Relaxed structures from a DFT study of gaseous Hf(MeCp)Me(OMe); name: methoxo(methyl)(methylcyclopentadienyl)hafnium

They can include metastable forms and fragments. An ion may have rearranged or come apart. Learned potentials proposed many of the starting structures.

The neutral form of Hf(MeCp)Me(OMe) (8 C, 13 H, 1 Hf and 1 O atoms, doublet), relaxed in ωB97X-D3(BJ):
23
pbc="F F F"
Hf -0.251 0.122 0.627
C 0.473 -1.485 -1.095
C 0.451 -0.244 -1.8
C 1.642 0.455 -2.395
C -0.887 0.202 -1.837
C -1.712 -0.751 -1.171
C -0.869 -1.81 -0.738
H 1.353 -2.108 -0.936
H 1.464 1.537 -2.48
H 1.856 0.066 -3.404
H 2.542 0.305 -1.78
H -1.226 1.142 -2.274
H -2.795 -0.7 -1.067
H -1.188 -2.702 -0.196
C 0.547 2.222 0.488
H 1.595 2.211 0.131
H 0.548 2.733 1.468
H -0.02 2.857 -0.216
C -0.711 -0.824 3.777
O -0.504 -0.41 2.46
H 0.212 -1.257 4.2
H -1.014 0.028 4.411
H -1.505 -1.59 3.828

The cation of Hf(MeCp)Me(OMe) (8 C, 13 H, 1 Hf and 1 O atoms, charge +1, singlet), relaxed in ωB97X-D3(BJ):
23
pbc="F F F"
Hf -0.909 0.319 0.362
C 0.764 1.983 -0.467
C 1.378 0.705 -0.52
C 2.636 0.284 0.181
C 0.619 -0.083 -1.446
C -0.418 0.725 -1.989
C -0.345 1.996 -1.362
H 1.098 2.816 0.155
H 2.646 -0.796 0.383
H 2.771 0.823 1.129
H 3.501 0.511 -0.463
H 0.841 -1.114 -1.73
H -1.154 0.411 -2.731
H -0.999 2.848 -1.563
C 0.085 0.14 2.306
H 0.684 1.005 2.633
H 0.752 -0.741 2.327
H -0.693 -0.054 3.07
C -2.681 -2.41 -0.069
O -1.997 -1.2 0.22
H -2.39 -3.178 0.663
H -3.766 -2.239 -0.005
H -2.423 -2.75 -1.083

The anion of Hf(MeCp)Me(OMe) (8 C, 13 H, 1 Hf and 1 O atoms, charge -1, singlet), relaxed in ωB97X-D3(BJ):
23
pbc="F F F"
Hf 0.176 0.018 0.668
C 0.91 -0.8 -1.679
C -0.372 -0.254 -1.856
C -0.726 0.923 -2.719
C -1.287 -0.962 -1.013
C -0.531 -2.013 -0.375
C 0.851 -1.873 -0.74
H 1.823 -0.405 -2.13
H -1.357 1.634 -2.159
H -1.284 0.609 -3.62
H 0.177 1.461 -3.047
H -2.37 -0.851 -1.032
H -0.931 -2.741 0.335
H 1.67 -2.542 -0.484
C 1.082 2.047 0.134
H 2.026 1.929 -0.432
H 1.303 2.661 1.027
H 0.373 2.624 -0.494
C -0.311 -0.294 3.953
O -0.126 -0.209 2.591
H -1.063 0.44 4.308
H -0.665 -1.301 4.256
H 0.632 -0.099 4.506
